Relaxed surfaces of CsTaW8S12Se6 (P63/mmc)

Miller indices refer to the conventional cell with roughly a = 9.7 Å, c = 17.7 Å. A slab's termination, or an adsorbate's site, needn't be the most stable one. Unless it was free, the lattice is the bulk crystal's, which may come from another functional.

A (20-23) slab (8 Cs, 96 S, 48 Se, 8 Ta and 64 W atoms), relaxed in r2SCAN+rVV10 with the first 81 atoms held:
224
Lattice="9.6914 0 0 4.8457 43.5323 0 0 0 29.9445" pbc="T T F"
W 6.475 35.041 12.491
W 12.908 35.041 12.491
S 8.056 36.87 12.597
S 11.327 36.87 12.597
Se 4.846 36.956 12.703
Se 3.209 0.082 12.836
Se 6.482 0.082 12.836
S 9.691 0.196 12.911
W 1.585 2.002 13.041
W 4.846 2.003 13.04
W 8.107 2.002 13.041
S 6.454 32.713 13.098
S 9.691 32.698 13.112
S 12.928 32.713 13.098
Cs 9.691 7.242 13.325
S 4.846 25.319 13.538
W 1.585 12.482 13.609
W 4.846 12.481 13.61
W 8.107 12.482 13.609
S 8.083 25.304 13.552
S 11.3 25.304 13.552
S 9.691 14.288 13.739
Se 3.209 14.402 13.814
Se 6.482 14.402 13.814
Se 9.691 21.061 13.947
S 3.21 21.147 14.053
S 6.481 21.147 14.053
Se 4.846 10.015 14.177
S 1.636 10.143 14.224
S 8.056 10.143 14.224
Ta 4.846 22.96 14.181
W 8.062 22.976 14.159
W 11.321 22.976 14.159
S 9.691 2.722 14.702
W 8.06 33.453 14.73
W 11.323 33.453 14.73
Se 3.209 2.831 14.785
Se 6.482 2.831 14.785
W 4.846 33.439 14.751
S 6.454 35.239 14.889
S 9.691 35.231 14.908
S 12.928 35.239 14.889
Cs 9.691 38.678 15.037
S 6.454 42.117 15.184
S 9.691 42.125 15.165
S 12.928 42.117 15.184
W 3.214 0.37 15.343
W 6.477 0.37 15.343
W 9.691 0.385 15.322
Se 8.055 30.993 15.289
Se 11.328 30.993 15.289
S 4.846 31.101 15.371
S 3.21 23.681 15.849
S 6.481 23.681 15.849
W 3.216 10.848 15.915
W 6.475 10.848 15.915
Ta 9.691 10.863 15.892
Se 9.691 23.809 15.896
S 1.636 12.676 16.02
S 8.056 12.676 16.02
Se 4.846 12.763 16.126
Se 8.055 19.421 16.259
Se 11.328 19.421 16.259
S 4.846 19.535 16.335
S 3.237 8.52 16.522
S 6.454 8.52 16.522
S 9.691 8.504 16.535
W 3.261 21.341 16.464
W 6.43 21.341 16.464
W 9.691 21.342 16.463
Cs 4.846 26.581 16.748
S 1.609 1.11 16.975
S 4.846 1.126 16.962
S 8.083 1.11 16.975
W 6.43 31.821 17.032
W 9.691 31.82 17.034
W 12.952 31.821 17.032
S 4.846 33.627 17.162
Se 8.055 33.741 17.237
Se 11.328 33.741 17.237
Se 4.846 40.4 17.371
Se 9.691 16.521 7.385
Cs 9.691 0.336 7.92
Se 4.846 27.64 7.884
S 9.691 3.917 8.245
S 8.129 27.684 8.183
S 11.254 27.684 8.183
S 3.318 3.618 8.267
S 6.374 3.618 8.267
Se 6.485 36.066 8.387
Se 12.897 36.066 8.387
S 3.053 17.106 8.563
S 6.638 17.106 8.563
S 9.691 35.926 8.554
W 1.929 5.197 9.179
W 7.763 5.197 9.179
Ta 4.846 15.837 9.22
W 8.412 15.584 9.256
W 10.971 15.584 9.256
Se 3.183 24.485 9.322
Se 6.508 24.485 9.322
W 4.846 5.109 9.403
S 3.266 7.008 9.363
S 6.426 7.008 9.363
S 9.691 24.443 9.437
S 1.598 13.351 9.632
S 8.093 13.351 9.632
S 4.846 13.494 9.563
W 4.846 26.311 9.698
W 8.254 26.289 9.792
W 11.129 26.289 9.792
Cs 9.691 31.057 9.992
S 9.691 6.169 10.246
W 4.846 36.688 10.191
W 8.141 36.653 10.193
W 11.242 36.653 10.193
Se 6.487 38.58 10.172
Se 12.895 38.58 10.172
S 9.691 38.445 10.32
Se 4.846 1.686 10.545
S 1.552 1.665 10.609
S 8.139 1.665 10.609
W 2.999 3.514 10.748
W 6.693 3.514 10.748
Se 4.846 34.223 10.734
Ta 9.691 3.585 10.789
S 8.054 34.309 10.808
S 11.329 34.309 10.808
Cs 4.846 19.46 11.189
W 3.219 14.148 11.303
W 6.473 14.148 11.303
W 9.691 14.057 11.371
Se 3.206 27.16 11.395
Se 6.486 27.16 11.395
S 8.126 15.948 11.52
S 11.257 15.948 11.52
S 4.846 15.99 11.534
S 9.691 27.059 11.49
S 8.069 22.805 11.749
S 11.314 22.805 11.749
S 4.846 22.851 11.713
Se 3.219 11.68 11.845
Se 6.472 11.68 11.845
Se 4.846 4.816 11.949
W 3.197 24.616 11.912
W 6.494 24.616 11.912
W 9.691 24.592 11.923
S 9.691 11.724 11.964
S 1.609 4.345 12.477
S 8.083 4.345 12.477
Ta 9.691 35.054 12.468
S 3.303 29.436 17.474
S 6.388 29.436 17.474
S 8.045 40.505 17.474
S 11.338 40.505 17.474
W 6.466 42.325 17.588
Ta 9.691 42.311 17.605
W 12.917 42.325 17.588
Se 9.691 29.331 17.736
S 4.846 22.099 18.109
W 1.649 9.207 18.161
W 4.846 9.231 18.151
W 8.043 9.207 18.161
Se 8.065 22.142 18.228
Se 11.318 22.142 18.228
S 3.223 11.018 18.325
S 6.468 11.018 18.325
S 9.691 10.972 18.36
S 9.691 17.833 18.54
S 4.846 6.764 18.584
S 3.281 17.875 18.552
S 6.411 17.875 18.552
Se 1.64 6.664 18.679
Se 8.051 6.664 18.679
W 4.846 19.766 18.702
W 8.064 19.675 18.77
W 11.319 19.675 18.77
Cs 9.691 14.361 18.89
Ta 4.846 30.233 19.197
W 7.717 30.184 19.243
W 11.666 30.184 19.243
S 8.052 43.064 19.263
S 11.331 43.064 19.263
Se 4.846 43.153 19.349
S 6.384 32.108 19.471
S 12.999 32.108 19.471
Se 9.691 31.871 19.626
S 9.691 38.931 19.739
S 7.893 27.717 19.809
S 11.49 27.717 19.809
Se 6.488 38.804 19.936
Se 12.895 38.804 19.936
W 4.846 40.689 19.876
W 8.146 40.723 19.876
W 11.236 40.723 19.876
Cs 4.846 2.814 20.076
W 3.408 7.535 20.281
W 6.284 7.535 20.281
W 9.691 7.513 20.375
S 3.247 20.473 20.442
S 6.444 20.473 20.442
S 9.691 20.33 20.51
W 9.691 29.184 20.496
S 4.846 9.38 20.636
Se 1.663 9.339 20.752
Se 8.029 9.339 20.752
W 3.564 18.239 20.817
W 6.127 18.239 20.817
Ta 9.691 17.987 20.854
S 4.846 26.67 20.888
W 3.618 28.657 21.144
W 6.073 28.657 21.144
S 7.898 16.717 21.508
S 11.485 16.717 21.508
S 9.691 41.453 21.516
S 7.887 30.203 21.745
S 11.496 30.203 21.745
Se 6.486 41.275 21.691
Se 12.896 41.275 21.691
S 3.283 6.14 21.89
S 6.409 6.14 21.89
Se 9.691 6.185 22.188
Se 4.846 17.306 22.687
S 4.846 29.242 23.04

A (30-32) slab (8 Cs, 96 S, 48 Se, 8 Ta and 64 W atoms), relaxed in r2SCAN+rVV10 with the first 92 atoms held:
224
Lattice="9.6914 0 0 0 55.8498 0 0 0 27.0532" pbc="T T F"
S 3.21 11.943 11.832
S 6.481 11.943 11.832
S 3.237 30.551 11.845
S 6.454 30.551 11.845
S 0 49.171 11.834
Se 0 12.058 11.906
S 0 30.549 11.865
Se 3.209 49.302 11.871
Se 6.482 49.302 11.871
W 1.632 28.803 12.241
W 8.06 28.803 12.241
W 3.216 38.112 12.24
W 6.475 38.112 12.24
W 0 0.87 12.266
W 3.261 0.87 12.267
W 6.43 0.87 12.267
W 1.629 10.171 12.291
Ta 4.846 10.179 12.266
W 8.062 10.171 12.291
W 0 19.487 12.266
W 3.214 19.479 12.29
W 6.477 19.479 12.29
W 4.846 28.795 12.266
Ta 0 38.104 12.266
W 1.585 47.412 12.264
W 4.846 47.412 12.266
W 8.107 47.412 12.264
Se 4.846 36.224 12.626
S 1.609 17.731 12.686
S 4.846 17.733 12.666
S 8.083 17.731 12.686
S 1.636 36.339 12.7
S 8.056 36.339 12.7
Se 1.636 54.83 12.66
Se 8.055 54.83 12.66
S 4.846 54.961 12.697
Se 1.636 26.632 13.527
Se 8.055 26.632 13.527
S 4.846 2.064 13.628
S 1.609 8.14 13.583
S 4.846 8.13 13.6
S 8.083 8.14 13.583
Cs 4.846 14.412 13.6
S 1.609 20.684 13.617
S 4.846 20.695 13.599
S 8.083 20.684 13.617
S 4.846 26.761 13.572
S 1.636 39.301 13.633
S 8.056 39.301 13.633
Se 4.846 39.437 13.638
Cs 0 42.337 13.6
Se 4.846 45.237 13.561
S 1.636 45.374 13.567
S 8.056 45.374 13.567
Se 1.636 2.193 13.673
Se 8.055 2.193 13.673
S 1.609 11.093 14.513
S 4.846 11.092 14.534
S 8.083 11.093 14.513
S 4.846 29.713 14.502
Se 1.636 29.845 14.539
Se 8.055 29.845 14.539
S 1.636 48.336 14.5
S 8.056 48.336 14.5
Se 4.846 48.451 14.574
W 4.846 0.029 14.934
W 0 9.338 14.934
W 3.214 9.345 14.909
W 6.477 9.345 14.909
Ta 4.846 18.646 14.934
W 1.629 18.654 14.908
W 8.062 18.654 14.908
W 0 27.954 14.934
W 3.261 27.955 14.933
W 6.43 27.955 14.933
W 1.585 37.262 14.935
W 4.846 37.263 14.934
W 8.107 37.262 14.935
Ta 0 46.571 14.934
W 1.632 0.022 14.958
W 8.06 0.022 14.958
W 3.216 46.563 14.96
W 6.475 46.563 14.96
Se 0 16.767 15.294
Se 3.209 35.372 15.329
Se 6.482 35.372 15.329
S 0 54.125 15.334
S 3.21 16.881 15.368
S 6.481 16.881 15.368
S 0 35.504 15.365
S 3.237 54.124 15.354
S 6.454 54.124 15.354
Se 4.88 21.115 7.506
Se 1.694 39.642 7.484
Se 7.927 39.636 7.492
S 4.874 2.836 7.649
S 1.748 2.358 7.74
S 8.138 2.364 7.678
S 1.533 21.21 7.661
S 8.014 21.068 7.796
S 4.608 39.534 7.794
Se 4.847 28.91 7.903
Se 1.616 11.47 7.983
Se 8.041 9.683 8.188
S 8.095 47.15 8.226
S 1.592 47.15 8.225
S 4.845 47.165 8.208
S 4.808 9.721 8.339
S 1.639 28.307 8.286
S 8.055 28.303 8.29
Cs 5.049 53.158 8.356
Cs 0.091 25.019 8.628
Se 4.848 31.156 8.634
Se 8.064 12.864 9.123
S 1.646 31.334 9.128
S 8.048 31.334 9.129
S 1.599 50.005 9.147
S 8.085 50.011 9.149
S 4.809 12.709 9.221
S 4.841 50.005 9.163
Cs 5.139 6.077 9.31
Ta 4.774 1.832 9.61
W 3.332 10.985 9.645
W 6.414 10.958 9.617
W 9.58 11.041 9.614
W 1.365 20.406 9.636
W 5.068 20.383 9.636
Ta 0.001 29.568 9.598
W 7.85 38.943 9.645
W 3.218 48.283 9.558
W 6.469 48.282 9.558
W 9.688 48.278 9.6
W 1.515 1.709 9.738
W 8.25 1.728 9.692
W 3.1 29.583 9.654
W 6.594 29.581 9.654
W 1.836 38.941 9.654
Se 3.202 18.636 9.822
W 8.097 20.335 9.807
S 9.686 37.325 9.832
W 4.821 38.883 9.826
S 6.472 0.062 9.925
Se 6.489 18.392 9.914
Se 0.009 55.589 9.881
S 9.676 18.535 9.987
S 3.216 37.09 9.986
S 6.444 37.106 9.976
S 3.229 55.828 9.954
Cs 0.004 33.906 10.74
S 9.685 40.152 10.741
Se 0.013 8.857 10.843
Se 3.209 46.107 10.831
Se 6.478 46.106 10.833
S 6.493 2.959 10.912
S 3.201 8.955 10.905
Se 3.214 21.661 10.859
S 3.251 27.57 10.926
S 6.441 27.569 10.928
S 0.002 46.234 10.895
S 3.203 2.999 10.98
Se 0.012 3.21 11.019
S 6.482 8.95 10.953
S 0 27.562 10.97
S 6.442 40.246 10.976
S 3.219 40.254 10.994
S 9.67 21.648 11.054
Se 6.48 21.796 11.067
Se 3.404 7.017 16.092
Cs 4.804 22.894 16.115
S 6.475 44.349 16.148
S 3.014 25.765 16.163
S 6.672 25.76 16.162
S 3.249 1.298 16.322
S 6.443 1.298 16.322
S 0.004 38.549 16.303
S 3.264 44.492 16.282
S 0 1.223 16.394
S 0.01 7.29 16.358
S 3.182 19.857 16.369
S 6.505 19.902 16.359
Se 0.002 20.052 16.372
Se 3.2 38.646 16.411
Se 6.494 38.578 16.445
S 9.674 44.498 16.422
Cs 0.154 50.847 16.559
W 7.744 8.544 17.039
W 1.951 8.753 17.113
Ta 4.846 27.125 17.124
Se 6.287 10.548 17.225
W 1.38 27.168 17.154
W 8.307 27.166 17.152
Se 9.689 29.206 17.198
S 3.263 47.489 17.234
S 6.475 47.683 17.2
S 9.688 10.174 17.282
W 5.031 45.827 17.271
W 7.832 45.805 17.342
S 9.673 47.402 17.348
W 4.846 8.548 17.384
W 6.896 17.902 17.416
W 9.425 17.893 17.422
S 3.145 28.772 17.364
S 6.544 28.772 17.364
W 0.264 36.544 17.4
W 2.778 36.51 17.442
W 3.556 55.157 17.402
W 6.136 55.157 17.401
W 2.987 17.785 17.46
W 6.626 36.379 17.51
Ta 0.002 54.972 17.492
W 1.725 45.723 17.595
Se 6.425 6.855 18.192
Se 9.689 25.616 18.457
S 1.778 53.947 18.522
S 7.916 53.957 18.526
Se 1.425 16.454 18.637
S 4.849 17.477 18.567
S 8.249 35.299 18.574
S 4.796 35.982 18.65
Se 3.269 9.434 19.041
S 1.55 36.053 19.307
Se 8.088 17.409 19.452
Se 4.845 54.869 19.466
Se 1.782 45.035 19.748

A (30-32) slab (8 Cs, 96 S, 48 Se, 8 Ta and 64 W atoms), relaxed in r2SCAN+rVV10 with the first 85 atoms held:
224
Lattice="9.6914 0 0 0 55.8498 0 0 0 26.2262" pbc="T T F"
Se 3.209 21.65 11.005
Se 6.482 21.65 11.005
S 3.21 11.943 11.832
S 6.481 11.943 11.832
S 3.237 30.551 11.845
S 6.454 30.551 11.845
S 0 49.171 11.834
Se 0 12.058 11.906
S 0 30.549 11.865
Se 3.209 49.302 11.871
Se 6.482 49.302 11.871
W 1.632 28.803 12.241
W 8.06 28.803 12.241
W 3.216 38.112 12.24
W 6.475 38.112 12.24
W 0 0.87 12.266
W 3.261 0.87 12.267
W 6.43 0.87 12.267
W 1.629 10.171 12.291
Ta 4.846 10.179 12.266
W 8.062 10.171 12.291
W 0 19.487 12.266
W 3.214 19.479 12.29
W 6.477 19.479 12.29
W 4.846 28.795 12.266
Ta 0 38.104 12.266
W 1.585 47.412 12.264
W 4.846 47.412 12.266
W 8.107 47.412 12.264
Se 4.846 36.224 12.626
S 1.609 17.731 12.686
S 4.846 17.733 12.666
S 8.083 17.731 12.686
S 1.636 36.339 12.7
S 8.056 36.339 12.7
Se 1.636 54.83 12.66
Se 8.055 54.83 12.66
S 4.846 54.961 12.697
Se 1.636 26.632 13.527
Se 8.055 26.632 13.527
S 4.846 2.064 13.628
S 1.609 8.14 13.583
S 4.846 8.13 13.6
S 8.083 8.14 13.583
Cs 4.846 14.412 13.6
S 1.609 20.684 13.617
S 4.846 20.695 13.599
S 8.083 20.684 13.617
S 4.846 26.761 13.572
S 1.636 39.301 13.633
S 8.056 39.301 13.633
Se 4.846 39.437 13.638
Cs 0 42.337 13.6
Se 4.846 45.237 13.561
S 1.636 45.374 13.567
S 8.056 45.374 13.567
Se 1.636 2.193 13.673
Se 8.055 2.193 13.673
S 1.609 11.093 14.513
S 4.846 11.092 14.534
S 8.083 11.093 14.513
S 4.846 29.713 14.502
Se 1.636 29.845 14.539
Se 8.055 29.845 14.539
S 1.636 48.336 14.5
S 8.056 48.336 14.5
Se 4.846 48.451 14.574
W 4.846 0.029 14.934
W 0 9.338 14.934
W 3.214 9.345 14.909
W 6.477 9.345 14.909
Ta 4.846 18.646 14.934
W 1.629 18.654 14.908
W 8.062 18.654 14.908
W 0 27.954 14.934
W 3.261 27.955 14.933
W 6.43 27.955 14.933
W 1.585 37.262 14.935
W 4.846 37.263 14.934
W 8.107 37.262 14.935
Ta 0 46.571 14.934
W 1.632 0.022 14.958
W 8.06 0.022 14.958
W 3.216 46.563 14.96
W 6.475 46.563 14.96
Se 4.846 20.963 7.482
Se 1.722 39.643 7.493
Se 7.969 39.643 7.493
S 1.642 2.347 7.703
S 8.049 2.347 7.703
S 4.846 2.868 7.666
S 1.561 21.208 7.765
S 8.13 21.208 7.765
S 4.846 39.539 7.792
Se 4.846 28.891 7.909
Se 1.642 9.852 8.085
Se 8.05 9.852 8.085
S 1.596 47.159 8.222
S 4.846 47.178 8.201
S 8.096 47.159 8.222
S 4.846 9.771 8.277
S 1.638 28.301 8.293
S 8.054 28.301 8.293
Cs 4.846 53.185 8.323
Se 4.846 31.143 8.62
Cs 0 24.898 8.665
Se 1.638 12.8 8.992
Se 8.053 12.8 8.992
S 1.646 31.334 9.129
S 8.046 31.334 9.129
Cs 4.846 6.191 9.215
S 4.846 12.711 9.165
S 1.603 50.028 9.161
S 4.846 50.024 9.171
S 8.088 50.028 9.161
Ta 4.846 1.848 9.617
W 0 11.018 9.603
W 3.291 10.979 9.615
W 6.4 10.979 9.615
W 4.846 20.324 9.635
Ta 0 29.571 9.599
W 0 48.296 9.589
W 3.219 48.296 9.55
W 6.472 48.296 9.55
W 1.476 1.716 9.713
W 8.215 1.716 9.713
W 1.437 20.371 9.725
W 8.254 20.371 9.725
W 3.098 29.577 9.653
W 6.594 29.577 9.653
W 1.838 38.945 9.651
W 7.854 38.945 9.651
S 0 37.328 9.832
W 4.846 38.885 9.827
S 3.228 0.025 9.941
S 6.464 0.025 9.941
Se 3.174 18.497 9.884
Se 6.518 18.497 9.884
Se 0 55.587 9.882
S 0 18.513 9.983
S 3.232 37.101 9.977
S 6.46 37.101 9.977
Cs 0 33.904 10.728
S 0 40.155 10.743
Se 3.213 46.116 10.823
Se 6.479 46.116 10.823
S 3.195 2.982 10.95
S 6.496 2.982 10.95
Se 0 8.839 10.874
S 3.209 8.95 10.93
S 6.483 8.95 10.93
S 3.251 27.568 10.929
S 6.441 27.568 10.929
S 0 46.247 10.883
Se 0 3.21 11.016
S 0 27.562 10.967
S 3.234 40.253 10.985
S 6.457 40.253 10.985
S 0 21.667 11.066
Se 0 16.671 15.321
S 0 35.433 15.344
S 0 54.052 15.315
S 3.263 54.063 15.344
S 6.429 54.063 15.344
S 3.185 16.825 15.403
S 6.507 16.825 15.403
Se 3.208 35.302 15.382
Se 6.484 35.302 15.382
S 0 6.966 15.964
Cs 4.846 22.903 16.094
S 3.016 25.763 16.163
S 6.675 25.763 16.163
S 3.25 44.348 16.209
S 6.441 44.348 16.209
S 3.245 1.272 16.333
S 6.446 1.272 16.333
S 0 38.521 16.323
S 0 1.19 16.401
S 3.185 19.876 16.363
S 6.506 19.876 16.363
Se 0 20.033 16.387
Se 3.208 38.605 16.429
Se 6.483 38.605 16.429
S 0 44.451 16.501
Cs 0 50.832 16.632
W 1.898 8.182 16.82
W 7.793 8.182 16.82
W 4.846 8.27 16.963
Ta 4.846 27.124 17.124
W 4.846 45.872 17.123
W 1.382 27.167 17.153
W 8.309 27.167 17.153
Se 0 29.206 17.198
W 1.836 45.82 17.279
W 7.855 45.82 17.279
S 3.247 47.643 17.252
S 6.444 47.643 17.252
S 0 9.646 17.372
Se 3.228 10.141 17.435
Se 6.464 10.141 17.435
W 0 17.858 17.409
W 2.831 17.863 17.423
W 6.861 17.863 17.423
S 3.147 28.772 17.364
S 6.545 28.772 17.364
W 0 36.487 17.375
W 3.551 55.113 17.384
W 6.141 55.113 17.384
W 2.841 36.457 17.469
W 6.851 36.457 17.469
S 0 47.382 17.452
Ta 0 54.92 17.463
Se 3.224 6.397 17.661
Se 6.467 6.397 17.661
S 4.846 17.526 18.507
Se 0 25.615 18.457
S 1.775 53.899 18.503
S 7.916 53.899 18.503
S 4.846 36.108 18.575
S 1.513 35.902 19.182
S 8.179 35.902 19.182
Se 1.571 17.228 19.33
Se 8.121 17.228 19.33
Se 4.846 54.828 19.446
